Relaxed point defects in Al2BeSnP4 (I-4)

Each is one defect in a periodic cell, named by the atoms that it adds and removes. Nearby atoms may have rearranged, and its site needn't be the most stable one. Unless it was free, the lattice is the bulk crystal's, which may come from another functional.

One interstitial H atom (Al8Be4HP16Sn4), relaxed in r2SCAN+rVV10 with the lattice free:
33
Lattice="5.4452 5.4392 -0.01 5.4884 -5.4823 -0.0363 -16.3542 0.0385 -10.871" pbc="T T T"
P -6.525 -1.437 -9.684
P -9.491 -4.175 -9.405
P -12.256 -1.153 -9.407
P -9.506 1.281 -9.439
H -7.449 -0.631 -8.943
Be -2.679 0.026 -8.205
Al -5.434 2.792 -8.207
Al -5.323 -2.777 -8.125
Be -8.47 0.364 -7.837
P -1.475 1.383 -6.955
P -3.889 -1.319 -6.949
P -6.912 1.46 -6.893
P -3.976 4.147 -6.898
Sn -5.403 0.037 -5.461
Al -2.693 2.763 -5.464
Al -2.679 -2.677 -5.439
Sn 0.005 0.024 -5.433
P 1.401 1.518 -3.978
P -4.068 1.554 -3.969
P -1.314 3.977 -3.993
P -1.333 -1.466 -3.927
Be 0.06 -2.708 -2.761
Al 2.803 -0.008 -2.807
Be 0.038 2.76 -2.755
Al -2.702 0.055 -2.727
P 1.311 -1.356 -1.553
P 4.302 1.339 -1.561
P 4.301 -4.064 -1.547
P 6.724 -1.352 -1.546
Al 0.132 0.077 -0.114
Sn 2.703 2.638 -0.136
Sn 2.796 -2.712 -0.046
Al 5.487 -0.019 -0.036
